Relaxed structures from a DFT study of interstitial H near the interface of Al2O3 on 4H-SiC(0001)

They can include metastable forms and reference structures, such as a clean host or a free molecule. Learned potentials proposed many of the starting structures, and made any amorphous part.

A periodic cell (Al50C75H5O81Si75, charge +1), relaxed in r2SCAN:
286
Lattice="11.0974 0 0 -0.4268 11.0892 0 0.2194 0.2714 24.2736" pbc="T T T"
C 8.168 0.786 0.12
C 10.317 3.07 0.224
C 7.305 3.735 0.211
C 4.272 4.428 0.172
C 6.475 6.646 0.222
C 0.43 8.197 0.204
C 5.575 9.618 0.177
C 0.05 0.08 0.29
C 5.165 1.508 0.312
C 3.421 7.502 0.281
C 8.669 8.903 0.257
C 2.58 10.466 0.286
C 2.204 2.326 0.376
C 1.283 5.226 0.377
C 9.452 5.969 0.425
Si 6.475 0.256 0.799
Si 8.597 2.511 0.789
Si 5.598 3.261 0.839
Si 4.731 6.179 0.764
Si 6.882 8.391 0.786
Si 0.449 1.831 0.882
Si 7.722 5.44 0.898
Si 1.695 7.006 0.867
Si 3.914 9.198 0.901
Si 0.865 9.887 0.881
Si 8.992 10.673 0.851
Si 3.483 1.063 0.98
Si 2.629 4.046 0.999
Si 9.906 7.69 0.984
Si 10.697 4.732 1.053
C 6.462 0.293 2.722
C 8.594 2.517 2.724
C 5.595 3.265 2.748
C 4.729 6.22 2.706
C 6.9 8.434 2.71
C 3.466 1.055 2.826
C 0.485 1.799 2.779
C 2.612 4.021 2.847
C 7.726 5.466 2.787
C 1.744 6.963 2.776
C 9.876 7.701 2.84
C 3.884 9.199 2.776
C 0.908 9.92 2.775
C 9.018 10.663 2.752
C 10.712 4.737 2.884
Si 1.75 0.554 3.415
Si 9.863 1.299 3.39
Si 6.886 2.026 3.359
Si 3.907 2.786 3.432
Si 8.99 4.231 3.429
Si 6.011 4.993 3.384
Si 3.041 5.756 3.413
Si 8.155 7.199 3.401
Si 5.18 7.943 3.353
Si 2.181 8.687 3.409
Si 10.294 9.437 3.414
Si 7.311 10.159 3.369
Si 4.338 10.907 3.408
Si 0.905 3.507 3.459
Si 0.055 6.475 3.459
C 1.757 0.555 5.307
C 9.867 1.303 5.295
C 6.88 2.035 5.272
C 3.899 2.779 5.319
C 0.909 3.51 5.337
C 9.004 4.248 5.318
C 6.016 4.999 5.287
C 3.041 5.743 5.31
C 0.057 6.473 5.338
C 8.156 7.211 5.297
C 5.174 7.95 5.269
C 2.186 8.688 5.306
C 10.297 9.439 5.305
C 7.309 10.165 5.275
C 4.325 10.908 5.298
Si 6.46 0.312 5.901
Si 3.467 1.049 5.924
Si 0.478 1.783 5.935
Si 8.578 2.526 5.922
Si 5.61 3.274 5.916
Si 2.618 4.015 5.938
Si 10.719 4.744 5.943
Si 7.726 5.487 5.919
Si 4.747 6.233 5.92
Si 1.764 6.966 5.947
Si 9.865 7.711 5.923
Si 6.878 8.444 5.905
Si 3.897 9.181 5.916
Si 0.908 9.919 5.931
Si 9.013 10.666 5.913
C 6.454 0.317 7.79
C 3.467 1.052 7.813
C 0.484 1.783 7.822
C 8.577 2.533 7.817
C 5.613 3.283 7.81
C 2.618 4.014 7.829
C 10.721 4.746 7.829
C 7.735 5.497 7.808
C 4.746 6.236 7.818
C 1.764 6.961 7.838
C 9.868 7.714 7.807
C 6.876 8.45 7.8
C 3.895 9.188 7.819
C 0.913 9.912 7.821
C 9.014 10.669 7.806
Si 8.15 0.804 8.429
Si 5.18 1.555 8.419
Si 2.195 2.287 8.444
Si 10.29 3.012 8.435
Si 4.329 4.507 8.444
Si 9.441 5.994 8.441
Si 6.456 6.721 8.434
Si 8.585 8.943 8.423
Si 5.604 9.689 8.429
Si 10.731 11.141 8.44
Si 7.313 3.787 8.458
Si 1.332 5.235 8.466
Si 3.469 7.467 8.463
Si 0.477 8.186 8.453
Si 2.614 10.42 8.456
C 8.139 0.803 10.326
C 5.179 1.57 10.294
C 10.283 2.999 10.318
C 4.329 4.506 10.35
C 9.452 6.009 10.317
C 6.459 6.731 10.332
C 8.579 8.947 10.322
C 5.608 9.701 10.338
C 10.737 11.122 10.334
C 2.202 2.294 10.355
C 7.322 3.813 10.39
C 1.327 5.22 10.382
C 3.462 7.476 10.376
C 0.479 8.171 10.353
C 2.615 10.429 10.373
Si 3.487 1.076 10.944
Si 0.484 1.774 10.908
Si 8.574 2.521 10.896
Si 5.618 3.282 10.942
Si 4.755 6.238 10.95
Si 6.872 8.456 10.869
Si 9.007 10.674 10.912
Si 6.43 0.347 10.964
Si 2.623 4.015 10.956
Si 10.683 4.735 10.952
Si 7.776 5.565 11.024
Si 1.753 6.937 10.979
Si 9.86 7.719 10.955
Si 3.913 9.209 10.967
Si 0.914 9.879 10.973
H 0.514 1.73 12.383
H 4.757 6.223 12.445
O 10.518 4.671 12.535
O 6.258 0.458 12.615
O 3.622 1.163 12.617
O 8.474 2.425 12.562
O 5.597 3.183 12.618
O 2.768 4.017 12.642
O 7.912 5.808 12.645
O 1.815 6.879 12.646
O 9.706 7.896 12.615
O 6.869 8.356 12.595
O 4.019 9.349 12.605
O 0.888 9.641 12.62
O 9.059 10.713 12.552
H 6.062 8.708 13.008
Al 4.29 10.941 13.505
Al 3.986 2.871 13.569
Al 8.174 7.366 13.603
Al 6.921 2.281 13.687
Al 9.382 4.028 13.704
Al 10.145 9.421 13.708
Al 9.582 1.02 13.763
Al 1.884 8.415 13.759
Al 2.549 5.389 13.957
O 10.36 2.581 14.154
O 10.506 11.093 14.4
O 7.979 0.997 14.615
O 5.061 1.792 14.598
O 7.733 3.733 14.56
O 8.647 8.889 14.611
O 2.687 10.09 14.566
O 3.934 4.35 14.749
O 2.849 7.052 14.747
O 0.386 8.662 14.799
O 2.065 1.697 14.87
Al 1.121 11.079 14.872
O 1.253 4.546 14.976
Al 0.726 2.798 15.09
O 9.749 5.208 15.051
O 5.201 10.361 15.09
O 7.603 6.79 15.239
Al 7.91 5.092 15.731
Al 6.678 11.16 15.787
Al 0.115 5.483 16
Al 3.831 9.574 16.022
Al 8.125 8.37 16.246
Al 4.712 1.386 16.271
Al 4.437 4.393 16.439
Al 2.833 7.143 16.512
O 10.968 2.37 16.644
Al 0.357 8.592 16.639
O 0.593 10.669 16.599
O 6.237 4.358 16.74
O 0.971 6.865 16.666
O 4.529 7.971 16.813
O 2.307 8.865 16.825
O 6.383 1.377 16.871
O 7.361 10.001 16.909
O 3.482 11.084 16.972
O 4.042 2.776 17.154
O 9.685 8.444 17.152
O 8.873 5.042 17.314
O 3.248 5.518 17.279
Al 0.242 0.925 17.577
O 0.329 4.684 17.645
Al 6.848 2.926 17.701
O 7.278 7.424 17.712
Al 10.03 3.547 17.761
Al 1.94 10.432 17.825
O 8.528 2.594 18.077
Al 5.615 7.758 18.211
O 1.867 1.083 18.355
Al 1.859 5.168 18.422
Al 8.634 6.456 18.363
O 9.663 11.197 18.546
Al 3.27 2.123 18.611
O 0.572 9.049 18.601
Al 7.108 10.29 18.695
O 5.53 9.461 18.884
Al 9.89 9.067 18.992
O 10.629 2.591 19.234
O 2.36 3.556 19.215
O 2.697 9.978 19.322
Al 9.145 1.434 19.402
O 6.153 3.446 19.351
O 9.817 7.222 19.417
O 7.36 0.796 19.543
O 4.598 1.172 19.465
O 5.347 6.444 19.516
O 8.173 9.277 19.615
O 1.685 6.437 19.681
Al 4.301 10.452 19.674
O 8.124 5.492 19.767
Al 1.775 8.416 19.831
Al 6.464 5.102 19.951
Al 0.995 2.839 20.131
Al 5.911 2.035 20.458
O 3.37 8.125 20.612
Al 9.43 6.277 20.926
O 10.197 9.688 20.935
O 1.517 1.359 21.03
Al 4.418 6.887 21.067
O 9.614 1.143 21.198
O 0.663 4.187 21.189
Al 1.503 5.813 21.433
Al 8.509 9.175 21.413
O 4.506 10.322 21.435
Al 11.156 0.246 21.486
O 1.359 9.107 21.512
O 4.416 2.548 21.594
O 3.415 5.463 21.598
O 11.023 6.847 21.732
O 8.28 7.386 21.715
O 7.203 2.331 21.785
O 6.436 5.135 21.785
O 5.726 7.874 21.851
O 9.244 4.687 22.017
Al 3.018 9.329 22.047
O 7.263 10.354 21.965
Al 2.975 1.435 22.129
Al 8.258 0.935 22.383
Al 7.654 3.949 22.519
Al -0.005 8.519 22.529
Al 5.748 9.593 22.487
Al 3.937 4.06 22.615
Al 6.879 6.778 22.57
Al 10.837 4.205 22.742
O 2.755 10.958 23.035
O 0.394 0.36 23.138
O 3.515 8.036 23.125
O 9.367 9.151 23.114
O 2.599 2.818 23.172
O 1.225 5.257 23.221
H 5.358 1.77 23.491
H 9.723 6.289 23.61

A periodic cell (Al50C75H5O81Si75, net moment 1 μB), relaxed in r2SCAN:
286
Lattice="11.0974 0 0 -0.4268 11.0892 0 0.2194 0.2714 24.2736" pbc="T T T"
C 8.169 0.786 0.122
C 10.318 3.068 0.22
C 7.306 3.736 0.212
C 4.272 4.427 0.174
C 6.476 6.645 0.223
C 0.429 8.196 0.206
C 5.576 9.618 0.178
C 0.048 0.079 0.293
C 5.165 1.506 0.314
C 3.421 7.502 0.278
C 8.668 8.903 0.26
C 2.579 10.466 0.285
C 2.204 2.325 0.376
C 1.283 5.225 0.375
C 9.451 5.969 0.425
Si 6.476 0.255 0.803
Si 8.597 2.51 0.791
Si 5.599 3.26 0.84
Si 4.731 6.178 0.765
Si 6.882 8.39 0.79
Si 0.449 1.829 0.883
Si 7.722 5.439 0.901
Si 1.694 7.005 0.866
Si 3.914 9.197 0.901
Si 0.864 9.886 0.884
Si 8.991 10.672 0.855
Si 3.482 1.062 0.982
Si 2.629 4.045 1
Si 9.905 7.689 0.987
Si 10.696 4.729 1.05
C 6.462 0.288 2.724
C 8.593 2.513 2.725
C 5.596 3.261 2.748
C 4.728 6.217 2.705
C 6.899 8.43 2.712
C 3.466 1.05 2.826
C 0.484 1.795 2.778
C 2.611 4.017 2.846
C 7.725 5.463 2.788
C 1.743 6.959 2.774
C 9.874 7.698 2.841
C 3.883 9.196 2.775
C 0.907 9.916 2.776
C 9.015 10.659 2.755
C 10.71 4.732 2.882
Si 1.749 0.55 3.418
Si 9.862 1.295 3.394
Si 6.885 2.02 3.365
Si 3.906 2.782 3.434
Si 8.989 4.227 3.432
Si 6.011 4.988 3.387
Si 3.04 5.752 3.415
Si 8.153 7.196 3.407
Si 5.179 7.939 3.358
Si 2.18 8.683 3.411
Si 10.292 9.433 3.418
Si 7.309 10.154 3.377
Si 4.337 10.902 3.412
Si 0.903 3.503 3.461
Si 0.053 6.47 3.461
C 1.755 0.55 5.307
C 9.865 1.296 5.295
C 6.878 2.025 5.275
C 3.898 2.772 5.317
C 0.907 3.504 5.336
C 9.002 4.24 5.319
C 6.016 4.991 5.287
C 3.04 5.737 5.309
C 0.053 6.466 5.337
C 8.153 7.205 5.3
C 5.173 7.943 5.27
C 2.184 8.682 5.305
C 10.294 9.433 5.306
C 7.306 10.157 5.279
C 4.322 10.901 5.3
Si 6.456 0.3 5.915
Si 3.466 1.043 5.928
Si 0.476 1.778 5.939
Si 8.576 2.517 5.929
Si 5.609 3.265 5.921
Si 2.617 4.007 5.94
Si 10.716 4.737 5.948
Si 7.724 5.481 5.926
Si 4.747 6.225 5.926
Si 1.761 6.96 5.947
Si 9.862 7.705 5.93
Si 6.874 8.437 5.92
Si 3.895 9.174 5.923
Si 0.906 9.913 5.934
Si 9.008 10.659 5.92
C 6.447 0.298 7.801
C 3.465 1.046 7.811
C 0.481 1.777 7.823
C 8.573 2.519 7.819
C 5.612 3.271 7.81
C 2.617 4.004 7.825
C 10.718 4.736 7.83
C 7.735 5.488 7.809
C 4.749 6.226 7.816
C 1.76 6.952 7.831
C 9.865 7.708 7.808
C 6.872 8.437 7.809
C 3.89 9.176 7.819
C 0.909 9.906 7.818
C 9.007 10.661 7.806
Si 8.141 0.791 8.443
Si 5.178 1.542 8.429
Si 10.284 3.003 8.443
Si 4.329 4.498 8.444
Si 9.44 5.988 8.449
Si 8.578 8.934 8.442
Si 10.724 11.134 8.44
Si 2.193 2.277 8.451
Si 7.314 3.779 8.459
Si 1.331 5.226 8.463
Si 6.46 6.711 8.46
Si 3.466 7.452 8.459
Si 0.475 8.179 8.455
Si 5.597 9.664 8.461
Si 2.611 10.415 8.455
C 8.119 0.785 10.34
C 5.177 1.555 10.302
C 10.272 2.99 10.326
C 4.329 4.492 10.341
C 9.457 6.005 10.321
C 6.467 6.706 10.347
C 8.575 8.942 10.32
C 10.727 11.12 10.324
C 2.199 2.284 10.362
C 7.323 3.801 10.375
C 1.33 5.209 10.368
C 3.456 7.447 10.358
C 0.483 8.167 10.35
C 5.586 9.658 10.368
C 2.61 10.428 10.361
Si 0.476 1.765 10.911
Si 8.554 2.506 10.904
Si 5.623 3.271 10.927
Si 10.692 4.732 10.949
Si 8.997 10.66 10.914
Si 6.405 0.298 10.986
Si 3.489 1.07 10.965
Si 2.625 4.007 10.953
Si 7.788 5.544 11.041
Si 4.764 6.223 10.953
Si 1.752 6.924 10.972
Si 9.858 7.726 10.967
Si 6.876 8.427 10.998
Si 3.877 9.169 10.961
Si 0.907 9.886 10.958
H 0.507 1.718 12.386
H 4.733 6.199 12.446
O 10.588 4.679 12.534
O 9.071 10.742 12.549
O 6.178 0.347 12.617
O 3.634 1.162 12.645
O 8.432 2.447 12.566
O 5.611 3.205 12.599
O 2.773 4.024 12.636
O 1.831 6.877 12.636
O 9.749 7.904 12.622
O 6.924 8.294 12.598
O 3.752 9.264 12.613
O 0.885 9.69 12.604
O 8.008 5.705 12.674
Al 4.244 10.834 13.479
Al 4.018 2.92 13.567
Al 8.123 7.435 13.565
Al 9.356 4.129 13.664
Al 1.996 8.492 13.686
Al 10.163 9.45 13.696
Al 9.565 1.063 13.752
Al 6.904 2.376 13.761
Al 2.544 5.435 13.935
O 10.325 2.639 14.135
H 5.296 7.855 14.33
O 10.485 11.139 14.41
O 7.963 1.041 14.611
O 5.148 1.98 14.644
O 7.739 3.783 14.596
O 8.694 8.924 14.622
O 2.712 10.152 14.602
O 3.933 4.415 14.731
O 2.852 7.094 14.741
O 0.461 8.766 14.78
O 2.037 1.703 14.883
Al 1.097 11.078 14.876
O 1.261 4.567 14.966
Al 0.703 2.82 15.059
O 9.763 5.248 15.054
O 7.629 6.83 15.244
O 5.141 10.505 15.151
Al 7.94 5.146 15.735
Al 6.691 11.197 15.788
Al 0.133 5.508 15.987
Al 3.82 9.625 16.07
Al 4.745 1.383 16.245
Al 8.142 8.395 16.226
Al 4.441 4.409 16.418
Al 2.832 7.175 16.501
O 10.95 2.402 16.634
O 0.967 6.903 16.646
Al 0.366 8.631 16.608
O 0.582 10.693 16.618
O 6.233 4.399 16.761
O 4.518 8.014 16.849
O 6.402 1.394 16.903
O 2.303 8.899 16.85
O 7.362 10.022 16.904
O 3.465 11.134 17.03
O 4.055 2.786 17.133
O 9.697 8.471 17.156
O 8.886 5.074 17.321
O 3.251 5.544 17.27
Al 0.227 0.958 17.565
O 0.344 4.711 17.641
Al 6.846 2.961 17.696
O 7.285 7.452 17.72
Al 10.034 3.58 17.755
Al 1.915 10.457 17.858
O 8.525 2.636 18.093
Al 5.624 7.785 18.218
O 1.839 1.117 18.379
Al 1.877 5.179 18.416
Al 8.639 6.486 18.364
O 9.65 11.231 18.543
Al 3.281 2.126 18.574
O 0.576 9.079 18.621
Al 7.119 10.32 18.689
O 5.542 9.489 18.895
Al 9.895 9.083 18.983
O 10.632 2.62 19.233
O 2.382 3.567 19.204
Al 9.146 1.47 19.404
O 6.157 3.465 19.36
O 9.821 7.245 19.424
O 2.688 10.012 19.356
O 4.599 1.194 19.476
O 5.356 6.463 19.522
O 7.366 0.819 19.559
O 8.181 9.302 19.615
O 1.691 6.446 19.683
Al 4.303 10.477 19.674
O 8.131 5.513 19.768
Al 1.779 8.428 19.832
Al 6.471 5.12 19.948
Al 1.016 2.839 20.108
Al 5.92 2.049 20.454
O 3.382 8.138 20.602
Al 9.433 6.288 20.925
O 10.203 9.706 20.947
O 1.518 1.368 21.04
Al 4.422 6.898 21.066
O 9.618 1.167 21.203
O 0.679 4.182 21.184
Al 1.505 5.816 21.428
Al 8.515 9.188 21.41
O 4.513 10.335 21.438
Al 11.155 0.266 21.488
O 1.365 9.092 21.521
O 4.425 2.558 21.605
O 3.42 5.473 21.602
O 11.022 6.847 21.736
O 8.282 7.398 21.715
O 7.205 2.342 21.793
O 6.444 5.148 21.786
O 5.729 7.884 21.856
O 9.251 4.69 22.015
Al 3.024 9.336 22.04
O 7.27 10.364 21.969
Al 2.985 1.443 22.124
Al 8.261 0.946 22.382
Al 7.658 3.958 22.52
Al -0.006 8.524 22.53
Al 5.753 9.604 22.487
Al 3.938 4.066 22.616
Al 6.883 6.788 22.57
Al 10.845 4.198 22.732
O 2.752 10.962 23.034
O 0.387 0.354 23.142
O 3.515 8.04 23.122
O 9.366 9.15 23.118
O 2.601 2.819 23.174
O 1.227 5.255 23.219
H 5.36 1.769 23.493
H 9.723 6.287 23.611

A periodic cell (Al50C75H5O81Si75, net moment 1 μB), relaxed in r2SCAN:
286
Lattice="11.0974 0 0 -0.4268 11.0892 0 0.2194 0.2714 24.2736" pbc="T T T"
C 8.176 0.775 0.137
C 10.338 3.094 0.232
C 7.317 3.725 0.235
C 4.285 4.44 0.166
C 6.493 6.651 0.188
C 0.461 8.213 0.155
C 5.604 9.605 0.235
C 0.033 0.115 0.306
C 5.18 1.5 0.311
C 3.471 7.534 0.302
C 8.683 8.897 0.277
C 2.219 2.334 0.359
C 1.305 5.253 0.393
C 9.47 5.973 0.428
C 2.64 10.392 0.528
Si 6.491 0.247 0.814
Si 8.618 2.503 0.795
Si 5.605 3.254 0.837
Si 4.757 6.185 0.755
Si 6.905 8.388 0.809
Si 0.885 9.909 0.849
Si 3.492 1.042 0.95
Si 0.466 1.85 0.888
Si 7.737 5.439 0.888
Si 1.73 7.029 0.852
Si 8.999 10.672 0.886
Si 2.645 4.049 0.998
Si 9.932 7.695 0.973
Si 3.964 9.19 1
Si 10.717 4.741 1.065
C 6.473 0.287 2.746
C 8.611 2.509 2.738
C 4.752 6.216 2.712
C 6.919 8.417 2.739
C 3.481 1.06 2.828
C 0.5 1.801 2.79
C 5.608 3.259 2.754
C 7.741 5.462 2.787
C 1.77 6.974 2.773
C 9.902 7.697 2.839
C 0.902 9.92 2.779
C 9.016 10.65 2.785
C 2.627 4.021 2.851
C 10.73 4.738 2.897
C 3.923 9.184 2.861
Si 1.765 0.552 3.414
Si 9.878 1.29 3.401
Si 6.9 2.017 3.369
Si 3.92 2.78 3.436
Si 9.006 4.225 3.433
Si 6.029 4.983 3.387
Si 3.062 5.755 3.413
Si 8.179 7.19 3.409
Si 5.208 7.927 3.395
Si 2.194 8.695 3.422
Si 10.303 9.431 3.426
Si 7.316 10.147 3.395
Si 4.35 10.91 3.433
Si 0.922 3.504 3.466
Si 0.079 6.475 3.46
C 1.772 0.545 5.315
C 9.881 1.289 5.309
C 6.893 2.019 5.289
C 3.914 2.769 5.329
C 0.926 3.5 5.347
C 9.018 4.234 5.328
C 6.035 4.984 5.299
C 3.061 5.735 5.319
C 0.075 6.463 5.344
C 8.177 7.195 5.313
C 5.197 7.929 5.307
C 2.197 8.681 5.322
C 10.309 9.426 5.322
C 7.317 10.147 5.305
C 4.337 10.902 5.325
Si 6.47 0.295 5.928
Si 3.48 1.041 5.937
Si 0.493 1.772 5.942
Si 8.591 2.51 5.933
Si 5.625 3.258 5.928
Si 2.636 4.003 5.944
Si 10.734 4.732 5.947
Si 7.742 5.473 5.933
Si 4.769 6.214 5.942
Si 9.884 7.698 5.936
Si 6.897 8.424 5.936
Si 3.912 9.169 5.932
Si 0.92 9.911 5.941
Si 9.024 10.652 5.929
Si 1.781 6.957 5.951
C 6.462 0.286 7.823
C 3.479 1.038 7.828
C 0.496 1.767 7.833
C 8.586 2.507 7.829
C 5.628 3.259 7.825
C 2.636 3.993 7.837
C 10.735 4.726 7.835
C 7.752 5.475 7.83
C 4.771 6.212 7.844
C 1.78 6.942 7.84
C 9.886 7.697 7.82
C 6.895 8.423 7.837
C 3.908 9.165 7.837
C 0.925 9.901 7.833
C 9.024 10.65 7.824
Si 5.192 1.531 8.441
Si 10.297 2.99 8.443
Si 8.157 0.779 8.454
Si 2.205 2.267 8.46
Si 7.328 3.761 8.469
Si 4.345 4.483 8.46
Si 1.349 5.216 8.462
Si 9.461 5.976 8.452
Si 6.481 6.696 8.48
Si 3.484 7.439 8.47
Si 0.497 8.171 8.458
Si 8.605 8.924 8.45
Si 5.614 9.651 8.469
Si 2.628 10.405 8.463
Si 10.738 11.127 8.453
C 5.19 1.539 10.321
C 10.278 2.971 10.325
C 9.48 5.987 10.328
C 8.604 8.925 10.343
C 10.737 11.111 10.349
C 8.131 0.766 10.356
C 2.206 2.27 10.378
C 7.335 3.778 10.397
C 4.345 4.475 10.363
C 1.348 5.196 10.365
C 6.495 6.687 10.405
C 3.474 7.429 10.373
C 0.505 8.159 10.353
C 5.607 9.632 10.391
C 2.628 10.413 10.373
Si 0.48 1.759 10.925
Si 8.567 2.485 10.922
Si 10.718 4.705 10.94
Si 9.011 10.651 10.939
Si 6.414 0.281 10.994
Si 3.498 1.055 10.972
Si 5.631 3.252 10.955
Si 2.633 3.994 10.961
Si 7.825 5.505 11.042
Si 4.769 6.203 10.981
Si 1.764 6.909 10.974
Si 9.895 7.702 10.975
Si 6.914 8.41 10.962
Si 3.886 9.149 10.979
Si 0.922 9.878 10.966
H 0.47 1.731 12.408
O 10.629 4.619 12.52
H 4.737 6.185 12.473
O 6.187 0.275 12.626
O 3.634 1.143 12.65
O 8.432 2.407 12.589
O 5.607 3.179 12.633
O 2.764 4.013 12.642
O 1.824 6.865 12.637
O 9.825 7.856 12.632
O 7.015 8.252 12.646
O 3.764 9.235 12.633
O 0.893 9.7 12.612
O 9.026 10.704 12.588
O 8.091 5.607 12.687
H 7.122 9.091 13.12
Al 4.235 10.823 13.506
Al 3.969 2.882 13.59
Al 9.33 4.254 13.66
Al 2.015 8.493 13.687
Al 10.17 9.45 13.712
Al 9.54 1.124 13.776
Al 6.901 2.388 13.794
Al 8.545 7.083 13.816
Al 2.511 5.436 13.933
O 10.251 2.736 14.233
O 10.465 11.17 14.408
O 7.933 1.048 14.641
O 7.725 3.83 14.615
O 2.718 10.167 14.604
O 5.099 1.933 14.664
O 2.867 7.097 14.722
O 8.75 8.765 14.651
O 3.873 4.376 14.754
O 9.755 5.729 14.754
O 0.475 8.782 14.776
O 2.02 1.728 14.854
O 1.185 4.611 14.946
Al 1.097 11.084 14.865
Al 0.688 2.855 15.085
O 5.174 10.419 15.119
O 7.448 6.796 15.284
Al 7.542 5.118 15.822
Al 6.651 11.195 15.823
Al 0.041 5.639 15.886
Al 3.848 9.607 16.082
Al 4.661 1.391 16.282
Al 8.058 8.366 16.285
Al 4.324 4.38 16.454
Al 2.864 7.189 16.484
O 0.988 6.923 16.621
Al 0.378 8.645 16.608
O 0.593 10.665 16.597
O 10.995 2.417 16.666
O 6.127 4.335 16.752
O 4.553 8.011 16.77
O 6.317 1.355 16.901
O 2.329 8.895 16.869
O 7.388 10.031 16.902
O 3.463 11.1 17.036
O 8.796 5.086 17.14
O 9.685 8.438 17.136
O 3.982 2.771 17.188
O 3.194 5.548 17.247
Al 0.233 0.928 17.519
O 0.196 4.788 17.523
Al 6.786 2.874 17.705
Al 9.942 3.598 17.686
O 7.213 7.481 17.789
O 8.474 2.598 17.935
Al 1.921 10.447 17.888
Al 1.742 5.23 18.316
Al 8.551 6.417 18.33
Al 5.415 7.788 18.345
O 1.824 1.077 18.357
O 10.061 0.253 18.494
Al 3.185 2.146 18.649
O 0.594 9.008 18.582
Al 7.179 10.311 18.719
Al 9.937 8.897 18.941
O 5.583 9.561 18.91
O 2.22 3.615 19.11
O 10.415 2.847 19.28
O 6.16 3.369 19.342
Al 9.117 1.507 19.379
O 5.52 6.232 19.448
O 9.774 7.144 19.377
O 2.615 10.018 19.448
O 7.356 0.836 19.529
O 4.525 1.16 19.541
O 3.743 7.844 19.526
O 1.588 6.429 19.619
Al 1.97 8.284 19.636
O 8.216 5.326 19.703
O 8.343 9.376 19.658
Al 4.264 10.42 19.734
Al 6.563 4.965 19.979
Al 0.818 3.074 20.081
Al 5.887 2.009 20.472
Al 4.426 6.828 20.759
Al 9.379 6.202 20.904
O 1.291 1.644 20.956
O 9.566 1.045 21.142
O 10.448 9.642 21.108
O 0.636 4.371 21.194
Al 1.451 6.02 21.429
Al 11.208 0.332 21.518
O 4.348 2.681 21.523
O 1.742 8.35 21.47
Al 8.556 9.169 21.462
O 4.41 10.158 21.488
O 3.382 5.603 21.569
O 8.209 7.358 21.621
O 5.624 7.743 21.746
O 7.166 2.263 21.818
O 6.483 5.045 21.788
O 10.869 6.804 21.757
Al 2.825 1.614 21.923
O 9.217 4.642 22.043
O 7.194 10.246 21.994
Al 2.854 9.54 22.258
O 2.085 11.065 22.317
Al 8.254 0.841 22.38
Al 0.025 8.459 22.449
Al 6.829 6.725 22.509
Al 7.661 3.873 22.558
Al 3.893 4.16 22.586
Al 5.63 9.423 22.552
Al 10.849 4.289 22.755
O 9.343 9.058 23.139
O 11.097 0.514 23.192
O 2.579 2.877 23.16
O 1.242 5.346 23.235
O 3.732 8.342 23.209
H 5.368 1.761 23.49
H 9.735 6.298 23.614
